Relaxed structures: amorphous Sb56Te31Se13

A learned potential made each cell by melting and quenching, and DFT then relaxed it at 0 K.

A cell of the glass, with its volume free (56 Sb, 13 Se and 31 Te atoms), relaxed in r2SCAN+rVV10:
100
Lattice="14.94 0 0 0 14.94 0 0 0 14.94" pbc="T T T"
Sb 4.888 14.907 0.003
Sb 14.395 13.786 0.109
Sb 2.528 3.975 0.325
Sb 2.707 11.235 0.272
Sb 12.073 10.661 0.519
Te 5.551 11.451 0.825
Sb 1.078 6.623 1.22
Sb 8.467 13.887 1.217
Te 2.407 13.984 1.181
Sb 8.21 4.876 1.321
Te 11.054 4.337 1.353
Te 14.276 1.613 1.622
Sb 5.32 8.145 1.604
Te 13.474 8.305 2.034
Te 5.505 1.662 2.098
Te 9.422 11.343 2.198
Te 9.252 7.335 2.269
Te 10.313 0.692 2.447
Sb 2.036 2.234 2.582
Se 13.485 12.366 2.828
Sb 4.957 5.536 3.024
Sb 13.868 4.577 3.227
Te 2.186 10.273 3.361
Se 7.861 3.736 3.648
Sb 5.455 12.089 3.594
Sb 6.897 14.59 3.599
Se 2.585 6.503 3.706
Sb 11.166 12.561 4.063
Sb 13.281 0.721 4.205
Sb 2.78 12.915 4.207
Sb 12.386 6.843 4.328
Sb 14.332 10.184 4.374
Te 7.012 9.174 4.488
Sb 1.455 4.225 4.705
Se 12.37 3.101 4.786
Sb 8.454 5.572 5.392
Te 11.36 10.007 5.398
Sb 5.868 6.802 5.47
Te 0.817 1.107 5.625
Te 4.867 3.247 5.672
Te 14.559 7.568 6.062
Sb 8.698 1.539 6.196
Sb 4.779 14.831 6.227
Te 8.413 12.571 6.257
Te 14.851 12.004 6.744
Te 3.88 12.145 6.857
Se 12.093 14.831 6.961
Sb 2.763 8.64 7.135
Sb 6.943 10.298 7.114
Sb 7.318 3.803 7.359
Se 8.84 8.435 7.471
Sb 11.767 6.118 7.693
Sb 12.228 11.509 7.742
Sb 3.498 1.949 7.819
Sb 14.244 4.597 7.847
Sb 7.202 14.67 7.868
Sb 14.506 0.07 8.042
Sb 2.772 5.87 8.005
Sb 10.846 1.96 8.095
Te 9.532 4.996 9.151
Sb 1.412 10.247 9.17
Sb 5.211 6.05 9.596
Sb 4.605 8.9 9.592
Sb 13.447 9.622 9.587
Te 5.643 1.998 9.712
Te 13.932 2.39 9.714
Se 2.61 14.379 9.848
Sb 0.677 6.196 9.924
Sb 9.127 8.284 10.061
Se 5.909 12.502 10.054
Te 9.553 11.194 10.181
Se 13.236 13.29 10.227
Sb 9.679 0.527 10.322
Sb 11.915 7.316 10.275
Sb 1.917 3.862 11.115
Se 2.469 8.785 11.125
Sb 4.77 14.601 11.217
Sb 9.053 3.093 11.535
Sb 12.296 0.326 11.618
Sb 1.302 12.783 11.582
Sb 12.216 11.163 11.845
Sb 7.404 11.773 12.054
Te 11.68 3.981 12.206
Sb 4.028 5.593 12.216
Te 6.16 9.302 12.386
Se 3.522 12.182 12.8
Te 0.536 0.305 12.89
Se 5.644 3.709 13.107
Te 8.349 6.269 13.221
Sb 3.647 2.044 13.339
Sb 0.213 3.772 13.512
Se 10.902 9.388 13.508
Te 14.493 6.516 13.585
Te 14.629 10.845 13.782
Sb 11.175 6.165 14.007
Te 11.568 13.549 13.984
Te 8.498 1.833 14.088
Te 3.087 8.035 14.737
Sb 7.742 8.529 14.83
Sb 11.203 1.82 14.855

A cell of the glass, with its volume free (56 Sb, 13 Se and 31 Te atoms), relaxed in r2SCAN+rVV10:
100
Lattice="14.9759 0 0 0 14.9759 0 0 0 14.9759" pbc="T T T"
Sb 11.322 5.754 0.111
Sb 7.68 11.001 0.19
Te 5.122 6.757 0.268
Te 14.042 5.293 0.654
Sb 1.477 10.19 0.884
Te 9.193 8.656 1.018
Sb 0.958 14.804 0.955
Te 3.733 14.193 1.4
Sb 8.063 14.857 1.39
Se 2.037 3.333 1.506
Se 9.35 12.567 1.504
Te 6.255 3.115 1.623
Sb 7.693 5.812 1.796
Se 13.218 8.93 1.8
Se 5.869 10.867 1.964
Se 10.15 0.997 2.385
Sb 0.231 12.348 2.373
Sb 3.864 6.434 2.866
Sb 13.21 3.117 3.069
Sb 12.007 10.878 3.149
Sb 0.718 1.559 3.303
Sb 3.944 3.486 3.271
Te 3.022 9.672 3.498
Te 9.734 4.626 3.703
Se 6.816 14.504 3.693
Sb 9.598 9.24 3.76
Te 0.68 6.51 3.863
Sb 7.661 11.971 3.935
Te 6.395 7.081 3.988
Sb 2.633 12.465 4.042
Sb 11.34 6.898 4.344
Te 13.711 14.358 4.39
Sb 9.378 0.574 4.894
Sb 12.253 1.556 5.348
Sb 13.709 4.912 5.337
Se 6.425 2.898 5.384
Te 10.133 12.896 5.358
Te 13.478 10.231 5.499
Sb 3.419 0.564 5.738
Sb 1.32 8.511 5.743
Te 5.652 11.465 6.079
Te 2.678 4.453 6.235
Sb 7.821 5.026 6.199
Se 1.89 11.962 6.534
Sb 10.217 7.279 6.946
Te 3.806 7.634 7.111
Sb 14.489 13.019 7.082
Sb 4.692 2.71 7.319
Sb 11.214 10.002 7.277
Te 9.848 3.346 7.448
Sb 1.042 0.675 7.469
Sb 13.862 2.742 7.542
Sb 4.668 13.695 7.593
Te 7.204 0.012 7.747
Te 14.58 7.109 7.906
Sb 7.987 10.595 7.984
Sb 11.882 5.33 8.306
Se 6.449 5.085 8.608
Sb 3.925 10.055 8.645
Sb 1.16 4.863 8.683
Te 11.585 13.329 8.702
Sb 6.347 8.771 9.563
Sb 8.081 13.017 9.591
Sb 12.359 9.032 9.688
Sb 2.197 2.061 9.847
Sb 8.214 3.612 9.818
Te 0.374 12.466 9.877
Sb 3.294 6.389 9.977
Sb 13.306 0.192 10.23
Sb 1.884 8.873 10.359
Se 11.14 1.835 10.461
Te 9.697 9.73 10.473
Te 4.695 1.04 10.613
Sb 12.783 11.667 10.747
Sb 9.869 5.863 10.856
Sb 5.497 12.594 10.896
Te 13.828 4.69 11.448
Sb 9.103 0.642 11.544
Se 0.792 1.188 11.768
Te 6.548 10.192 11.961
Sb 14.36 7.536 12.158
Sb 6.61 4.183 12.412
Se 2.48 5.145 12.452
Sb 11.165 3.973 12.723
Te 3.309 8.932 12.807
Te 2.238 13.179 12.814
Te 7.794 6.647 12.878
Sb 12.883 14.171 13.005
Sb 11.665 7.788 13.143
Se 10.317 13.915 13.136
Te 6.391 13.952 13.243
Te 14.718 10.526 13.327
Sb 3.896 0.42 13.372
Te 8.589 2.6 13.748
Sb 0.078 3.258 13.683
Sb 1.526 7.017 14.095
Sb 4.416 4.115 14.404
Te 12.891 1.612 14.576
Sb 12.251 10.147 14.71
Sb 3.743 11.719 14.774

A cell of the glass, with its volume free (56 Sb, 13 Se and 31 Te atoms), relaxed in r2SCAN+rVV10:
100
Lattice="14.9363 0 0 0 14.9363 0 0 0 14.9363" pbc="T T T"
Se 8.423 0.709 0.047
Sb 8.225 4.475 0.339
Sb 10.654 8.871 0.595
Te 1.946 3.735 0.71
Te 11.192 6.022 0.711
Sb 2.203 7.469 0.73
Sb 13.507 9.603 0.748
Te 13.066 2.372 0.816
Sb 0.666 1.166 0.914
Sb 5.909 9.044 0.888
Sb 6.315 13.548 1.296
Sb 2.242 11.796 1.483
Sb 10.247 0.122 1.845
Te 13.66 12.366 1.772
Sb 4.419 3.394 2.157
Sb 9.427 12.322 2.508
Te 4.851 11.385 2.602
Te 4.688 6.2 2.752
Sb 1.286 9.338 2.812
Sb 14.679 5.817 2.921
Te 7.852 8.943 2.896
Se 6.08 0.449 3.2
Te 11.846 8.9 3.39
Sb 7.539 5.908 3.478
Sb 13.388 3.286 3.574
Te 0.872 1.078 3.714
Sb 2.338 13.589 3.83
Sb 11.863 11.912 4.145
Sb 10.953 4.82 4.191
Se 7.117 3.355 4.385
Se 12.08 14.666 4.433
Sb 3.607 8.887 4.597
Sb 1.833 4.893 4.706
Te 0.407 11.909 5.146
Sb 8.214 12.856 5.058
Sb 13.05 6.639 5.185
Sb 5.287 14.323 5.515
Sb 9.474 0.522 5.651
Se 7.896 6.5 6.011
Sb 9.348 9.028 6.085
Se 3.188 0.814 6.305
Te 14.521 4.282 6.39
Sb 3.252 11.262 6.422
Se 10.064 11.656 6.442
Sb 2.376 7.09 6.463
Sb 6.471 9.155 6.485
Te 10.566 3.475 6.566
Sb 13.309 0.422 6.686
Sb 14.924 8.673 6.781
Sb 7.302 3.885 6.908
Se 4.662 4.489 7.073
Te 7.03 0.865 7.303
Sb 14.808 13.079 7.703
Te 5.881 11.632 7.934
Sb 10.853 14.484 8.031
Sb 2.657 13.958 8.267
Te 11.599 6.261 8.549
Te 1.908 9.989 8.565
Te 12.292 10.276 8.713
Sb 9.949 8.67 8.943
Sb 4.263 6.028 9.104
Sb 6.461 7.927 9.059
Te 0.047 1.317 9.272
Sb 3.558 1.632 9.447
Sb 13.854 7.822 9.368
Te 0.804 5.193 9.529
Te 10.442 1.889 9.648
Sb 13.264 3.567 9.596
Sb 4.914 10.086 10.237
Sb 5.584 14.634 10.264
Te 8.819 11.562 10.429
Te 8.13 5.372 10.731
Te 12.726 13.648 10.916
Sb 5.586 4.19 11.001
Te 1.78 12.885 11.346
Se 7.105 1.229 11.675
Sb 11.528 11.043 11.72
Sb 7.255 9.717 11.938
Sb 0.245 0.352 11.974
Sb 10.963 0.568 12.129
Se 4.037 7.873 12.086
Te 2.784 2.06 12.174
Sb 1.224 4.632 12.302
Sb 0.702 9.219 12.252
Sb 4.385 13.018 12.442
Te 13.628 3.289 12.481
Te 10.206 8.341 12.49
Sb 9.438 3.752 12.63
Sb 8.43 14.112 12.748
Sb 11.591 5.811 12.815
Se 14.102 10.989 13.374
Sb 4.727 5.526 13.496
Sb 3.098 9.57 13.876
Te 7.195 6.841 14.045
Te 14.713 7.142 14.003
Se 6.942 10.968 14.249
Te 10.377 11.994 14.221
Se 5.829 3.209 14.838
Te 4.148 14.667 14.754
Sb 12.21 14.04 14.901

A cell of the glass, with its volume free (56 Sb, 13 Se and 31 Te atoms), relaxed in r2SCAN+rVV10:
100
Lattice="14.9357 0 0 0 14.9357 0 0 0 14.9357" pbc="T T T"
Se 2.921 7.323 0.142
Sb 6.909 12.68 0.1
Sb 4.728 10.803 0.211
Te 13.876 8.1 0.253
Te 10.303 9.907 0.321
Sb 11.534 1.714 0.423
Sb 0.589 0.952 0.62
Se 10.51 5.432 0.597
Sb 14.201 10.855 1.106
Se 7.825 7.856 1.465
Te 13.845 3.058 1.749
Sb 2.816 12.427 1.675
Sb 5.048 14.904 1.886
Se 5.424 4.38 1.956
Sb 11.555 14.303 2.168
Se 8.715 2.011 2.256
Se 1.483 10.169 2.31
Sb 14.417 14.017 2.599
Te 1.308 5.457 2.652
Sb 8.237 12.454 2.689
Sb 9.953 7.012 2.785
Sb 3.825 6.674 3.174
Te 12.433 10.14 3.237
Sb 14.473 7.867 3.393
Sb 7.393 0.206 3.577
Te 3.128 1.407 3.563
Se 5.71 9.462 3.812
Sb 5.659 12.07 3.987
Sb 11.338 1.5 4.165
Sb 5.345 3.097 4.154
Sb 8.363 4.836 4.169
Sb 14.217 1.348 4.442
Te 12.587 6.096 4.581
Sb 3.14 9.102 4.847
Te 9.495 9.384 4.772
Sb 1.388 3.784 5.073
Sb 13.267 11.787 5.425
Sb 10.403 12.585 5.605
Te 3.844 5.157 5.651
Se 6.938 6.483 5.737
Se 0.355 8.68 5.932
Te 2.392 12.179 5.885
Te 10.259 4.147 6.13
Sb 7.112 9.342 6.359
Te 10.727 0.3 6.645
Te 6.651 12.41 6.599
Sb 13.984 4.68 6.802
Sb 10.872 7.608 6.862
Te 14.318 14.586 6.949
Sb 2.25 14.919 6.854
Sb 7.488 1.511 7.491
Sb 0.924 6.723 7.529
Te 4.147 8.611 7.488
Sb 12.55 9.998 7.649
Te 4.861 2.537 7.852
Se 1.185 3.007 8.118
Sb 3.914 11.436 8.198
Te 10.198 11.506 8.209
Sb 6.921 5.885 8.33
Sb 8.925 3.791 8.631
Te 8.584 8.184 8.805
Te 12.077 5.823 9.118
Sb 13.8 1.48 9.354
Te 1.397 10.419 9.583
Te 2.916 14.21 9.561
Sb 2.891 4.217 9.67
Sb 14.077 7.737 9.654
Te 7.63 14.649 9.671
Sb 13.892 12.418 9.944
Te 11.788 14.516 10.184
Sb 5.389 1.288 10.788
Te 6.076 10.848 10.909
Sb 0.506 14.651 11.009
Sb 9.777 1.831 11.156
Te 1.031 6.264 11.222
Sb 4.718 8.371 11.152
Te 11.302 9.503 11.191
Te 7.306 3.414 11.567
Te 2.587 2.512 11.844
Sb 9.754 11.899 11.863
Sb 13.677 2.917 12.087
Sb 2.269 9.583 12.156
Te 8.598 7.001 12.313
Se 11.225 3.734 12.4
Sb 13.583 10.826 12.368
Sb 3.796 12 12.638
Se 4.481 5.222 12.659
Se 5.429 14.848 13.053
Sb 14.736 5.262 13.549
Sb 7.971 10.378 13.494
Te 9.281 0.236 13.577
Sb 13.466 0.464 13.627
Sb 11.176 7.644 13.633
Sb 5.24 7.468 13.858
Sb 11.654 12.247 14.031
Te 1.365 12.966 14.251
Sb 2.627 4.694 14.449
Sb 5.121 1.911 14.732
Sb 7.95 2.51 14.667
Sb 7.99 5.783 14.792

A cell of the glass, with its volume free (56 Sb, 13 Se and 31 Te atoms), relaxed in r2SCAN+rVV10:
100
Lattice="14.8612 0 0 0 14.8612 0 0 0 14.8612" pbc="T T T"
Sb 13.389 5.784 0.019
Sb 5.121 9.45 0.246
Sb 10.567 11.799 0.285
Te 13.076 2.638 0.794
Sb 8.469 2.847 0.93
Sb 9.48 7.935 0.98
Sb 1.193 2.433 1.077
Te 4.387 3.126 1.451
Te 2.792 6.87 1.451
Te 2.833 13.48 1.55
Sb 13.467 9.037 1.63
Sb 1.017 10.723 1.719
Sb 6.861 7.038 1.907
Se 6.307 14.617 1.947
Sb 10.294 0.746 1.98
Te 8.081 11.709 2.205
Sb 0.474 5.502 2.346
Te 13.714 13.941 2.562
Te 10.585 5.759 2.699
Sb 4.938 10.52 2.971
Te 12.114 10.969 3.223
Sb 1.32 0.333 3.262
Sb 8.013 4.666 3.298
Sb 9.656 9.593 3.359
Sb 12.85 3.565 3.641
Sb 4.72 0.931 3.689
Te 2.427 9.522 3.913
Sb 8.453 14.046 3.864
Te 13.995 7.457 4.005
Se 10.634 2.184 4.143
Sb 6.278 8.356 4.495
Te 4.407 5.862 4.689
Sb 2.142 3.801 4.841
Se 6.79 1.972 4.901
Se 4.828 13.169 4.899
Te 14.538 2.086 5.44
Te 0.695 12.79 5.5
Sb 10.858 6.97 5.578
Te 10.185 12.793 5.913
Sb 12.24 14.859 5.853
Te 8.145 10.297 6.074
Se 11.995 4.646 6.219
Te 8.248 5.996 6.234
Se 3.331 2.179 6.647
Sb 0.838 5.754 6.624
Sb 3.043 11.64 6.57
Te 12.921 9.985 6.72
Sb 5.582 3.423 6.803
Sb 3.331 7.261 6.904
Sb 9.735 3.457 7.029
Sb 5.941 13.747 7.188
Sb 13.962 13.408 7.769
Sb 6.11 10.929 7.883
Se 11.265 1.151 8.023
Se 3.637 13.538 8.474
Te 11.344 7.154 8.593
Sb 14.328 8.296 8.599
Se 0.375 0.651 8.674
Te 6.773 1.781 8.827
Sb 13.389 2.487 8.947
Te 2.013 9.86 8.895
Sb 11.574 11.173 8.911
Te 1.33 4.394 9.09
Sb 6.798 7.442 9.069
Sb 4.166 5.604 9.187
Sb 10.533 4.592 9.592
Sb 9.385 9.282 9.603
Se 8.834 13.679 9.766
Sb 4.257 1.483 10.24
Sb 7.821 5.089 10.341
Sb 0.539 11.89 10.274
Sb 7.425 11.53 10.376
Sb 13.368 9.893 10.843
Se 12.776 14.108 10.958
Sb 0.254 6.392 11.237
Sb 3.295 7.23 11.55
Te 5.847 8.544 11.544
Sb 4.492 12.055 11.504
Sb 10.598 12.844 11.498
Te 9.73 2.149 11.642
Sb 12.735 1.871 11.761
Te 1.142 2.11 11.8
Te 12.665 5.004 12.012
Se 4.918 14.592 12.05
Sb 10.379 8.23 12.146
Te 5.354 3.332 12.174
Te 1.85 11.847 12.806
Sb 8.284 6.266 12.927
Sb 1.154 4.411 13.396
Se 14.491 7.784 13.536
Te 8.799 10.099 13.59
Sb 10.104 4.089 13.688
Sb 3.915 5.316 13.77
Te 9.628 14.186 13.842
Te 13.301 11.517 14.01
Te 5.652 12.049 14.108
Sb 1.633 0.062 14.192
Sb 2.271 9.077 14.442
Sb 13.609 14.336 14.619
Sb 6.103 1.501 14.727

A cell of the glass, with its volume free (56 Sb, 13 Se and 31 Te atoms), relaxed in r2SCAN+rVV10:
100
Lattice="14.9856 0 0 0 14.9856 0 0 0 14.9856" pbc="T T T"
Sb 6.04 10.883 0.147
Sb 5.813 2.978 0.217
Sb 1.991 9.276 0.273
Se 11.168 0.068 0.496
Te 10.88 4.243 0.62
Sb 1.834 13.733 0.59
Sb 8.366 1.707 0.982
Sb 4.671 8.505 0.985
Te 14.768 6.103 1.096
Te 14.617 1.922 1.527
Se 14.574 12.816 1.557
Sb 6.933 14.413 2.091
Se 8.659 7.508 2.205
Sb 9.88 12.369 2.328
Te 4.511 0.98 2.447
Te 3.447 12.181 2.411
Sb 2.125 5.526 2.517
Sb 11.962 10.246 2.479
Sb 12.863 4.126 2.857
Sb 5.671 5.114 2.883
Sb 1.324 10.378 2.92
Sb 13.217 14.788 2.965
Te 7.701 10.878 3.44
Sb 1.591 2.837 3.608
Sb 6.431 7.81 3.616
Te 7.803 3.592 3.914
Te 11.129 2.083 3.992
Sb 10.054 8.704 4.04
Sb 13.999 8.129 4.177
Te 3.146 8.861 4.463
Se 7.9 14.689 4.58
Te 11.832 6.385 4.7
Sb 2.097 14.42 4.721
Te 12.358 11.762 4.855
Sb 5.63 1.842 5.031
Sb 3.958 4.281 5.042
Sb 1.344 6.556 5.111
Te 14.7 3.957 5.38
Se 14.483 14.938 5.352
Sb 6.808 12.527 5.605
Te 7.775 7.532 6.182
Se 3.193 0.923 6.493
Sb 12.529 1.858 6.549
Sb 13.788 9.915 6.512
Te 2.157 12.124 6.468
Sb 7.666 4.505 7.124
Te 10.897 14.513 7.055
Te 8.832 11.548 7.308
Sb 5.154 7.873 7.39
Sb 4.883 4.988 7.662
Te 11.474 8.713 7.669
Te 6.878 1.753 8
Se 10.65 3.328 8.15
Te 1.763 8.038 8.248
Sb 1.011 14.088 8.223
Sb 1.798 3.444 8.26
Te 13.538 5.927 8.699
Sb 4.907 13.752 8.67
Te 4.849 10.923 8.932
Sb 9.499 1.101 8.976
Te 14.555 1.87 9.155
Te 13.986 12.332 9.217
Sb 8.105 6.044 9.659
Se 6.27 7.931 9.752
Sb 7.499 11.258 9.802
Sb 1.119 5.743 9.896
Sb 11.909 9.988 10.15
Sb 12.61 3.775 10.27
Se 6.96 13.794 10.335
Sb 3.458 2.476 10.451
Sb 1.294 9.824 10.452
Te 2.754 13.983 10.508
Sb 12.589 14.485 10.522
Sb 4.21 5.194 11.147
Sb 13.916 8.227 11.305
Sb 6.874 4.083 11.413
Sb 9.839 8.545 11.675
Te 10.582 5.82 11.752
Se 10.801 13.047 11.785
Se 3.03 8.615 12.006
Te 10.253 2.063 12.184
Te 14.559 4.168 12.546
Sb 5.75 1.251 12.799
Te 14.253 14.746 12.804
Sb 1.887 2.474 12.901
Sb 4.658 12.042 12.863
Sb 8.428 0.224 13.433
Sb 5.51 7.379 13.443
Sb 1.209 7.002 13.521
Sb 1.892 11.626 13.546
Se 7.385 9.201 13.571
Te 13.564 9.883 13.675
Sb 3.299 4.865 13.908
Te 7.474 5.213 13.972
Sb 12.347 6.163 14.012
Sb 12.429 2.008 14.141
Sb 12.13 12.929 14.052
Sb 11.012 8.801 14.365
Se 4.945 14.211 14.366
Te 9.348 11.792 14.616
